Relaxed structures from a DFT study of a Si dangling bond (backed by two Si and one O) near the interface of SiO2 on Si(001)

They can include metastable forms and reference structures, such as a clean host or a free molecule. Learned potentials proposed many of the starting structures, and made any amorphous part.

A reaction's end (H7O87Si166, net moment 1 μB), relaxed in r2SCAN:
260
Lattice="12.1738 0 0 0 12.1738 0 -0.3008 0.1299 29.8115" pbc="T T T"
O 0.965 8.319 0.002
O 5.97 6.066 0.101
Si 9.362 11.25 0.093
O 3.804 1.385 0.206
Si 2.46 8.938 0.409
Si 2.256 0.92 0.544
O 10.422 10.09 0.463
Si 4.482 5.547 0.639
Si 11.725 7.671 0.631
Si 7.118 10.564 0.617
Si 5.285 1.916 0.69
Si 11.908 3.905 0.729
Si 7.459 6.612 0.67
Si 9.559 3.281 0.885
O 9.88 0.305 0.996
Si 2.323 10.976 1.679
Si 3.518 7.334 1.827
Si 6.114 0.075 1.915
Si 7.205 8.588 1.924
Si 10.906 9.433 1.911
Si 1.116 2.434 1.951
Si 8.414 4.961 2.031
Si 12.102 5.864 1.981
Si 4.823 3.73 2.066
Si 9.663 1.39 2.207
Si 4.176 11.557 3.141
Si 5.328 8.008 3.236
Si 0.514 10.414 3.158
Si 2.921 3.139 3.314
Si 1.764 6.636 3.259
Si 9.041 9.093 3.321
Si 7.806 0.686 3.424
Si 11.58 1.78 3.445
Si 6.645 4.28 3.406
Si 10.248 5.552 3.383
Si 1.125 8.548 4.538
Si 3.548 1.218 4.557
Si 5.995 6.178 4.635
Si 4.755 9.803 4.624
Si 10.877 3.677 4.691
Si 2.367 4.915 4.722
Si 8.444 10.96 4.662
Si -0.047 12.108 4.717
Si 7.208 2.478 4.782
Si 9.654 7.344 4.752
Si 1.782 0.608 6.012
Si 5.335 1.833 6.015
Si 0.522 4.306 6.045
Si 4.205 5.529 6.034
Si 11.522 7.972 6.014
Si 2.932 9.156 5.965
Si 6.598 10.368 6.006
Si 10.262 11.556 6.042
Si 9.066 3.07 6.076
Si 7.802 6.737 6.051
Si 9.673 1.227 7.396
Si 1.145 2.454 7.363
Si 4.779 3.676 7.375
Si 8.428 4.905 7.404
Si -0.071 6.139 7.387
Si 3.571 7.356 7.371
Si 7.208 8.56 7.403
Si 10.881 9.756 7.415
Si 2.362 10.965 7.375
Si 5.99 12.194 7.374
Si 7.825 0.637 8.732
Si 11.499 1.857 8.741
Si 2.959 3.08 8.733
Si 10.268 5.526 8.738
Si 1.758 6.733 8.742
Si 4.177 11.573 8.742
Si 6.602 4.272 8.752
Si 5.392 7.94 8.761
Si 9.044 9.146 8.769
Si 0.536 10.394 8.751
Si -0.064 0.051 10.113
Si 3.568 1.247 10.084
Si 7.234 2.459 10.11
Si 10.892 3.697 10.093
Si 2.372 4.904 10.101
Si 5.989 6.094 10.125
Si 9.639 7.306 10.131
Si 1.134 8.556 10.093
Si 4.793 9.767 10.112
Si 8.438 10.997 10.101
Si 5.392 1.848 11.444
Si 11.487 7.926 11.45
Si 2.962 9.148 11.448
Si 10.269 11.624 11.449
Si 1.759 0.662 11.479
Si 9.064 3.103 11.462
Si 0.559 4.288 11.453
Si 4.169 5.499 11.51
Si 7.815 6.678 11.503
Si 6.612 10.397 11.465
Si 6.004 0.057 12.829
Si 9.689 1.294 12.812
Si 4.798 3.643 12.841
Si -0.034 6.104 12.807
Si 7.194 8.547 12.788
Si 10.851 9.766 12.759
Si 2.365 10.978 12.785
Si 1.176 2.495 12.86
Si 8.442 4.863 12.915
Si 3.541 7.35 12.851
Si 9.011 9.189 14.108
Si 0.526 10.322 14.083
Si 7.843 0.736 14.153
Si 11.509 1.9 14.196
Si 10.354 5.508 14.185
Si 1.743 6.699 14.245
Si 5.378 7.982 14.171
Si 4.17 11.589 14.181
Si 3.025 3.03 14.265
Si 6.567 4.225 14.274
Si 9.726 7.4 15.44
Si 8.38 11.046 15.422
Si -0.085 12.149 15.397
Si 5.978 6.165 15.498
Si 3.543 1.156 15.624
Si 10.937 3.702 15.623
Si 2.502 4.899 15.603
Si 1.075 8.547 15.557
Si 4.79 9.784 15.568
Si 7.169 2.39 15.719
Si 7.955 6.569 16.657
Si 10.287 11.43 16.702
Si 1.769 0.105 16.819
Si 2.847 9.36 16.833
Si 6.486 10.864 16.8
Si 8.913 3.526 16.875
Si 0.676 4.325 16.92
Si 11.276 8.456 16.877
Si 4.305 5.571 17.024
O 8.31 5.037 17.091
O 10.773 9.963 17.223
Si 5.967 0.992 17.338
O 2.335 10.832 17.334
O 0.384 5.774 17.606
H 4.793 4.342 17.721
O 9.903 0.224 17.956
O 7.867 7.528 17.972
O 1.187 0.747 18.205
H 7.199 1.026 18.228
O 1.015 3.341 18.183
O 3.083 8.431 18.179
O 6.957 10.069 18.168
O 9.252 3.126 18.429
O 11.374 7.864 18.397
H 10.527 0.355 18.679
Si 4.143 7.292 18.672
Si 11.705 6.357 18.847
Si 7.056 8.608 18.847
Si 1.544 2.081 19.036
O 10.343 5.517 18.997
O 5.547 8.046 18.992
O 3.153 2.155 19.206
Si 4.568 1.324 19.259
Si 9.657 4.183 19.592
O 4.275 11.998 19.85
O 3.697 6.71 20.148
O 0.412 6.327 20.182
O 7.848 8.763 20.245
O 5.488 2.154 20.315
O 0.75 1.979 20.446
O 8.376 4.638 20.436
O 10.762 3.472 20.504
H 2.081 11.007 20.66
O 6.042 5.697 20.806
O 10.532 0.902 21.038
O 7.929 1.452 21.059
H 2.395 7.962 21.116
O 8.704 11.132 21.114
Si 3.424 11.371 21.103
Si 11.497 2.218 21.17
Si 4.683 6.34 21.404
Si 7.255 4.922 21.538
Si 8.113 9.688 21.546
Si 9.069 0.445 21.606
Si 6.509 2.031 21.56
Si 0.521 6.934 21.672
O 4.169 10.065 21.7
O 1.707 8.022 21.787
O 11.302 7.652 22.054
O 6.738 3.517 22.161
O 5.056 7.68 22.216
O 3.343 0.328 22.261
O 3.977 5.226 22.334
O 6.7 9.822 22.309
O 0.749 5.663 22.648
O 9.184 9.051 22.556
Si 5.221 9.243 22.596
O 5.864 1.075 22.709
O 11.716 2.613 22.721
O 7.767 5.858 22.759
O 9.041 0.552 23.222
O 3.875 2.67 23.201
O 9.94 4.562 23.204
Si 10.385 8.236 23.235
Si 4.33 1.124 23.256
Si 3.853 4.221 23.598
Si 10.964 3.496 23.856
Si 8.936 5.653 23.86
O 9.737 7.03 24.112
Si 1.048 5.293 24.184
O 11.291 9.139 24.236
O 4.976 9.421 24.196
O 2.432 4.495 24.302
O 11.282 0.231 24.463
Si 9.828 0.924 24.574
O 4.24 0.443 24.729
O -0.116 4.299 24.733
O 5.023 4.503 24.689
O 10.065 2.511 24.765
O 1.103 6.652 25.04
O 1.683 11.991 24.98
O 4.788 7.043 25.134
O 8.357 5.114 25.259
Si 5.423 8.494 25.453
O 7.05 8.474 25.604
Si 0.202 12.157 25.615
Si 11.167 9.375 25.845
Si 3.068 12.268 25.788
O 9.021 0.41 25.853
Si 4.925 5.612 25.866
O 9.571 9.421 26.091
O -0.264 10.752 26.311
Si 1.098 7.368 26.487
O 2.249 8.507 26.501
O 0.291 1.319 26.571
Si 8.058 9.252 26.618
Si 7.729 5.069 26.74
O 11.849 8.136 26.654
O 2.888 1.388 26.755
O 3.652 5.25 26.771
O 6.258 5.736 26.76
O 7.432 10.734 26.818
O 3.285 10.994 26.753
O 4.808 8.966 26.878
O 7.446 3.544 27.174
Si 8.258 12.082 27.165
Si 3.311 9.462 27.26
Si 1.532 1.926 27.468
O 1.728 3.547 27.621
O 1.363 6.203 27.602
O 7.259 1.028 27.743
Si 2.457 5.003 27.819
O 8.72 5.866 27.751
O 8.162 8.462 28.022
O 9.316 11.726 28.337
Si 7.274 2.507 28.393
Si 8.731 7.141 28.788
O 3.018 9.356 28.849
O 1.244 1.21 28.894
H -0.166 4.276 29.132
O 5.881 2.602 29.231
H 6.025 10.477 29.189
O 8.55 2.789 29.339
O 3.147 5.149 29.28
O 10.262 7.41 29.319

A reaction's end (H7O87Si166, net moment 1 μB), relaxed in r2SCAN:
260
Lattice="12.1738 0 0 0 12.1738 0 -0.3008 0.1299 29.8115" pbc="T T T"
O 0.984 8.324 0
O 5.991 6.069 0.099
Si 9.374 11.242 0.121
O 3.83 1.387 0.208
Si 2.479 8.946 0.407
Si 2.28 0.921 0.542
O 10.434 10.082 0.482
Si 4.503 5.553 0.638
Si 11.746 7.673 0.632
Si 7.13 10.561 0.632
Si 5.308 1.922 0.694
Si 11.926 3.903 0.73
Si 7.478 6.616 0.67
Si 9.579 3.281 0.891
O 9.896 0.3 1.015
Si 2.34 10.979 1.681
Si 3.535 7.337 1.826
Si 6.129 0.079 1.922
Si 1.133 2.43 1.95
Si 7.219 8.585 1.934
Si 10.926 9.424 1.927
Si 8.431 4.963 2.031
Si 12.119 5.863 1.98
Si 4.838 3.734 2.068
Si 9.678 1.393 2.219
Si 4.19 11.557 3.145
Si 5.341 8.005 3.242
Si 0.531 10.413 3.164
Si 2.936 3.137 3.314
Si 1.78 6.636 3.258
Si 9.056 9.088 3.332
Si 7.82 0.685 3.433
Si 11.598 1.779 3.449
Si 6.66 4.281 3.407
Si 10.265 5.55 3.383
Si 1.139 8.544 4.542
Si 3.559 1.215 4.561
Si 6.007 6.174 4.641
Si 4.766 9.801 4.628
Si 10.89 3.674 4.692
Si 2.378 4.912 4.721
Si 8.456 10.957 4.668
Si -0.035 12.105 4.722
Si 7.218 2.478 4.787
Si 9.667 7.337 4.758
Si 1.793 0.604 6.017
Si 5.345 1.829 6.019
Si 0.534 4.301 6.045
Si 4.215 5.523 6.038
Si 11.536 7.966 6.018
Si 2.944 9.151 5.971
Si 6.609 10.364 6.011
Si 10.274 11.551 6.046
Si 9.078 3.067 6.077
Si 7.815 6.729 6.057
Si 9.68 1.223 7.397
Si 1.153 2.448 7.367
Si 4.786 3.669 7.38
Si 8.44 4.897 7.412
Si -0.062 6.129 7.389
Si 3.579 7.348 7.376
Si 7.219 8.553 7.406
Si 10.89 9.75 7.417
Si 2.368 10.959 7.38
Si 5.997 12.189 7.378
Si 7.833 0.631 8.734
Si 11.504 1.851 8.742
Si 2.966 3.071 8.738
Si 10.28 5.516 8.746
Si 1.764 6.72 8.745
Si 4.183 11.566 8.746
Si 6.61 4.263 8.755
Si 5.402 7.93 8.763
Si 9.053 9.138 8.772
Si 0.541 10.387 8.757
Si -0.066 0.046 10.116
Si 3.57 1.238 10.091
Si 7.24 2.451 10.114
Si 10.904 3.686 10.104
Si 2.379 4.892 10.109
Si 5.995 6.082 10.128
Si 9.646 7.297 10.134
Si 1.132 8.54 10.092
Si 4.798 9.756 10.111
Si 8.444 10.99 10.101
Si 5.399 1.835 11.447
Si 2.962 9.126 11.435
Si 1.754 0.652 11.482
Si 9.07 3.094 11.466
Si 0.573 4.271 11.469
Si 4.176 5.485 11.516
Si 7.822 6.665 11.504
Si 11.486 7.919 11.459
Si 6.618 10.387 11.462
Si 10.268 11.618 11.456
Si 9.688 1.289 12.822
Si 4.811 3.629 12.847
Si -0.03 6.092 12.813
Si 7.192 8.533 12.783
Si 10.84 9.759 12.77
Si 2.35 10.948 12.76
Si 6.003 12.214 12.831
Si 1.189 2.478 12.889
Si 8.451 4.853 12.92
Si 3.538 7.336 12.851
Si 8.992 9.187 14.114
Si 0.519 10.311 14.079
Si 4.146 11.545 14.135
Si 7.838 0.739 14.16
Si 11.503 1.893 14.213
Si 10.361 5.498 14.194
Si 5.378 7.967 14.164
Si 3.051 3.003 14.283
Si 6.582 4.212 14.28
Si 1.743 6.688 14.251
Si 9.722 7.394 15.436
Si 8.367 11.05 15.43
Si -0.075 12.143 15.406
Si 5.98 6.153 15.492
Si 3.594 1.101 15.627
Si 10.933 3.696 15.65
Si 2.51 4.882 15.602
Si 1.058 8.538 15.56
Si 4.781 9.768 15.55
Si 7.149 2.378 15.748
Si 7.946 6.584 16.654
Si 10.29 11.44 16.681
Si 1.787 0.1 16.805
Si 2.837 9.348 16.819
Si 6.438 10.927 16.773
Si 8.886 3.547 16.881
Si 0.696 4.312 16.939
Si 11.255 8.453 16.885
Si 5.538 1.035 16.995
Si 4.309 5.564 17.022
O 8.301 5.06 17.142
O 10.737 9.956 17.238
O 2.336 10.818 17.327
O 0.403 5.772 17.605
H 4.798 4.343 17.731
O 7.845 7.609 17.924
O 1.282 0.765 18.206
O 1.071 3.354 18.212
O 3.07 8.42 18.168
O 6.876 10.147 18.173
O 8.037 0.496 18.443
O 9.201 3.096 18.444
O 11.345 7.838 18.399
Si 4.14 7.293 18.659
H 8.448 1.305 18.78
Si 11.712 6.338 18.842
Si 7.023 8.667 18.815
O 10.371 5.459 18.989
O 5.535 8.064 18.984
Si 1.607 2.087 19.058
Si 4.639 1.341 19.204
H 8.074 12.02 19.155
O 3.217 2.174 19.27
Si 9.663 4.151 19.606
O 4.373 12.018 19.821
O 3.703 6.714 20.139
O 5.663 2.132 20.194
O 0.414 6.316 20.18
O 7.837 8.83 20.204
O 0.793 1.968 20.458
O 10.753 3.392 20.487
O 8.398 4.639 20.456
H 2.16 11.015 20.574
O 6.063 5.736 20.793
H 2.408 7.955 21.085
O 8.647 11.196 21.089
Si 3.487 11.393 21.052
O 10.597 0.862 21.175
O 8.045 1.543 21.161
Si 11.546 2.193 21.192
Si 4.693 6.358 21.394
Si 6.556 2.057 21.537
Si 7.258 4.945 21.535
Si 8.12 9.716 21.526
Si 9.115 0.45 21.696
Si 0.543 6.933 21.664
O 4.225 10.099 21.684
O 1.724 8.028 21.759
O 6.699 3.55 22.143
O 11.326 7.647 22.055
O 3.362 0.348 22.211
O 5.053 7.697 22.212
O 3.998 5.238 22.326
O 6.737 9.801 22.341
O 9.249 9.109 22.487
O 5.875 1.084 22.648
O 0.782 5.669 22.645
Si 5.239 9.254 22.6
O 11.783 2.674 22.717
O 7.77 5.867 22.765
Si 4.345 1.135 23.216
O 3.9 2.682 23.174
O 9.976 4.61 23.194
Si 10.406 8.265 23.214
O 9.031 0.456 23.306
Si 3.875 4.229 23.587
Si 10.992 3.529 23.842
Si 8.954 5.681 23.855
O 9.716 7.083 24.09
Si 1.076 5.302 24.183
O 11.31 9.161 24.221
O 4.985 9.432 24.198
O 2.454 4.492 24.297
O 11.322 0.263 24.461
Si 9.861 0.931 24.604
O 4.264 0.452 24.689
O 10.066 2.529 24.708
O -0.101 4.327 24.743
O 5.045 4.51 24.678
O 1.146 6.666 25.031
O 1.716 11.997 24.968
O 4.818 7.051 25.127
O 8.397 5.129 25.259
Si 5.445 8.505 25.452
O 7.073 8.493 25.598
Si 0.24 12.169 25.609
Si 11.193 9.387 25.832
Si 3.105 12.277 25.768
O 9.102 0.458 25.924
Si 4.952 5.619 25.857
O 9.599 9.432 26.085
O -0.235 10.763 26.299
Si 1.129 7.38 26.479
O 2.274 8.524 26.497
O 0.33 1.329 26.565
O 11.876 8.144 26.634
Si 8.085 9.267 26.611
O 2.928 1.397 26.736
Si 7.759 5.076 26.738
O 6.287 5.739 26.748
O 3.328 11.005 26.734
O 3.679 5.261 26.764
O 7.468 10.755 26.801
O 4.833 8.969 26.882
O 7.477 3.551 27.175
Si 8.29 12.093 27.19
Si 3.338 9.477 27.257
Si 1.574 1.933 27.46
O 1.762 3.553 27.614
O 1.39 6.212 27.592
O 7.277 1.033 27.755
Si 2.485 5.012 27.813
O 8.742 5.877 27.752
O 8.185 8.474 28.014
Si 7.297 2.516 28.398
O 9.33 11.717 28.367
Si 8.751 7.154 28.786
O 3.033 9.377 28.844
O 1.284 1.211 28.884
H -0.148 4.27 29.132
O 5.904 2.615 29.235
H 6.049 10.476 29.195
O 8.575 2.792 29.342
O 3.171 5.158 29.274
O 10.282 7.421 29.317

A reaction's end (H7O87Si166, net moment 1 μB), relaxed in r2SCAN:
260
Lattice="12.1738 0 0 0 12.1738 0 -0.3008 0.1299 29.8115" pbc="T T T"
O 5.973 6.066 0.093
Si 9.357 11.249 0.104
O 3.808 1.39 0.201
Si 2.457 8.944 0.403
Si 2.26 0.921 0.542
O 10.417 10.09 0.467
Si 4.485 5.55 0.637
Si 11.724 7.674 0.626
Si 7.112 10.567 0.625
Si 5.287 1.921 0.692
Si 11.907 3.906 0.727
Si 7.46 6.61 0.667
Si 9.557 3.284 0.885
O 9.877 0.309 0.997
Si 2.322 10.979 1.679
Si 3.517 7.337 1.821
Si 6.112 0.081 1.921
Si 1.115 2.434 1.947
Si 7.203 8.587 1.923
Si 10.906 9.432 1.915
Si 8.412 4.963 2.033
Si 12.1 5.867 1.978
Si 4.821 3.734 2.067
Si 9.659 1.395 2.21
Si 4.172 11.561 3.144
Si 5.325 8.01 3.235
Si 0.511 10.418 3.159
Si 2.917 3.141 3.313
Si 1.761 6.641 3.256
Si 9.037 9.095 3.324
Si 7.804 0.691 3.429
Si 11.577 1.784 3.445
Si 6.641 4.285 3.41
Si 10.246 5.555 3.384
Si 1.121 8.551 4.541
Si 3.543 1.222 4.562
Si 5.989 6.182 4.642
Si 4.751 9.805 4.627
Si 10.874 3.68 4.694
Si 2.361 4.919 4.721
Si 8.439 10.963 4.667
Si 12.122 12.112 4.72
Si 7.202 2.483 4.788
Si 9.648 7.346 4.755
Si 1.775 0.614 6.017
Si 5.328 1.837 6.021
Si 0.517 4.31 6.049
Si 4.196 5.533 6.039
Si 11.517 7.976 6.017
Si 2.927 9.159 5.971
Si 6.592 10.372 6.011
Si 10.257 11.561 6.046
Si 9.06 3.077 6.081
Si 7.797 6.739 6.058
Si 9.665 1.233 7.4
Si 1.139 2.459 7.37
Si 4.771 3.681 7.379
Si 8.423 4.909 7.415
Si 12.095 6.142 7.39
Si 3.561 7.359 7.376
Si 7.199 8.563 7.407
Si 10.874 9.76 7.419
Si 2.354 10.97 7.376
Si 5.982 12.198 7.378
Si 7.817 0.645 8.738
Si 11.489 1.864 8.748
Si 2.952 3.085 8.743
Si 1.745 6.736 8.748
Si 4.167 11.578 8.746
Si 6.592 4.28 8.76
Si 10.264 5.529 8.752
Si 5.382 7.943 8.767
Si 9.035 9.151 8.774
Si 0.528 10.4 8.758
Si -0.079 0.058 10.121
Si 3.558 1.251 10.095
Si 7.226 2.467 10.119
Si 10.891 3.702 10.11
Si 2.365 4.911 10.115
Si 5.978 6.101 10.14
Si 9.63 7.313 10.14
Si 1.119 8.559 10.099
Si 4.778 9.769 10.12
Si 8.427 11.002 10.104
Si 5.384 1.853 11.45
Si 1.743 0.667 11.483
Si 9.055 3.116 11.47
Si 0.559 4.291 11.474
Si 4.159 5.506 11.527
Si 7.804 6.689 11.513
Si 11.472 7.939 11.459
Si 2.945 9.144 11.453
Si 6.601 10.401 11.464
Si 10.251 11.632 11.457
Si 5.987 0.055 12.83
Si 9.674 1.306 12.819
Si 4.797 3.647 12.849
Si -0.036 6.121 12.813
Si 7.173 8.557 12.797
Si 10.82 9.776 12.78
Si 2.331 10.971 12.775
Si 1.185 2.495 12.889
Si 8.441 4.88 12.928
Si 3.528 7.357 12.873
Si 8.98 9.202 14.141
Si 0.491 10.328 14.099
Si 4.138 11.559 14.147
Si 7.82 0.76 14.162
Si 11.489 1.927 14.206
Si 10.353 5.545 14.196
Si 5.371 7.982 14.193
Si 3.044 3.021 14.295
Si 6.568 4.235 14.282
Si 1.723 6.713 14.271
Si 8.324 11.075 15.446
Si -0.071 12.19 15.41
Si 5.978 6.161 15.515
Si 9.706 7.419 15.477
Si 3.59 1.116 15.641
Si 10.93 3.739 15.625
Si 2.503 4.903 15.612
Si 1.036 8.566 15.589
Si 4.764 9.789 15.576
Si 7.142 2.393 15.745
Si 10.296 11.397 16.608
Si 7.939 6.57 16.693
Si 1.781 0.118 16.826
Si 8.892 3.558 16.841
Si 2.82 9.372 16.848
Si 6.42 10.933 16.815
Si 0.682 4.342 16.932
Si 11.237 8.492 16.925
Si 5.541 1.054 17.014
Si 4.299 5.578 17.036
O 8.296 5.045 17.212
O 10.739 10.017 17.349
O 2.309 10.839 17.371
O 0.4 5.806 17.601
H 4.782 4.363 17.762
O 7.837 7.599 17.959
O 10.007 0.214 18.162
O 1.21 0.784 18.211
H 9.757 1.172 18.188
O 1.017 3.378 18.221
O 3.05 8.437 18.193
O 6.905 10.157 18.199
O 9.302 3.016 18.378
O 11.315 7.852 18.431
Si 4.128 7.309 18.668
Si 11.7 6.345 18.842
Si 7.019 8.669 18.839
O 10.374 5.435 18.964
O 5.519 8.092 18.987
H 10.489 12.173 18.983
Si 1.571 2.111 19.05
Si 4.599 1.349 19.202
O 3.179 2.184 19.241
Si 9.667 4.118 19.558
O 4.328 12.022 19.806
O 5.599 2.147 20.204
O 0.394 6.308 20.183
O 3.706 6.721 20.15
O 7.825 8.801 20.233
O 8.364 4.578 20.361
O 0.774 1.977 20.461
O 10.737 3.399 20.498
H 2.133 11.006 20.584
O 6.064 5.706 20.775
O 10.567 0.847 21.029
O 7.982 1.448 21.044
Si 3.464 11.387 21.05
H 2.411 7.917 21.099
O 8.733 11.13 21.119
Si 11.521 2.186 21.182
Si 4.712 6.354 21.391
Si 6.54 2.025 21.51
Si 7.271 4.908 21.489
Si 9.094 0.434 21.635
Si 8.116 9.689 21.55
Si 0.527 6.928 21.666
O 4.206 10.092 21.675
O 1.712 8.02 21.754
O 6.747 3.508 22.12
O 11.313 7.651 22.053
O 3.347 0.349 22.202
O 5.093 7.699 22.192
O 4.015 5.242 22.329
O 6.719 9.847 22.331
O 9.19 9.033 22.54
O 5.866 1.064 22.636
O 0.762 5.658 22.64
Si 5.235 9.26 22.591
O 11.714 2.585 22.729
O 7.81 5.836 22.703
O 9.055 0.568 23.238
Si 4.337 1.129 23.209
O 3.908 2.681 23.159
O 9.96 4.544 23.203
Si 10.39 8.226 23.234
Si 3.881 4.226 23.583
Si 8.945 5.636 23.843
Si 10.981 3.485 23.868
O 9.74 7.016 24.1
Si 1.07 5.29 24.176
O 11.287 9.136 24.232
O 4.969 9.422 24.187
O 2.454 4.489 24.278
O 11.289 0.221 24.465
Si 9.844 0.924 24.6
O 4.242 0.444 24.678
O -0.088 4.288 24.725
O 5.042 4.499 24.683
O 10.086 2.51 24.788
O 1.12 6.647 25.031
O 1.691 11.982 24.957
O 4.799 7.039 25.112
O 8.341 5.107 25.234
Si 5.425 8.493 25.443
O 7.052 8.484 25.588
Si 0.218 12.146 25.611
Si 11.169 9.368 25.843
Si 3.082 12.264 25.757
O 9.027 0.408 25.865
Si 4.934 5.614 25.857
O 9.574 9.421 26.088
O -0.25 10.74 26.305
Si 1.106 7.363 26.481
O 2.25 8.508 26.491
O 0.31 1.31 26.559
O 11.851 8.122 26.639
Si 8.057 9.253 26.614
O 2.904 1.383 26.725
Si 7.733 5.071 26.729
O 3.308 10.988 26.715
O 3.655 5.253 26.753
O 6.265 5.745 26.752
O 7.432 10.736 26.811
O 4.808 8.953 26.871
O 7.446 3.548 27.166
Si 3.314 9.463 27.25
Si 8.255 12.081 27.176
Si 1.554 1.918 27.457
O 1.746 3.539 27.605
O 1.369 6.196 27.591
O 7.257 1.034 27.738
O 8.73 5.873 27.728
Si 2.468 4.998 27.812
O 8.156 8.457 28.012
O 9.311 11.723 28.344
Si 7.274 2.514 28.392
Si 8.733 7.139 28.781
O 3.01 9.373 28.836
O 1.265 1.2 28.88
H -0.166 4.275 29.129
O 5.881 2.608 29.227
H 6.025 10.485 29.191
O 8.552 2.797 29.332
O 3.159 5.148 29.268
O 10.263 7.417 29.307
O 0.662 8.452 29.802
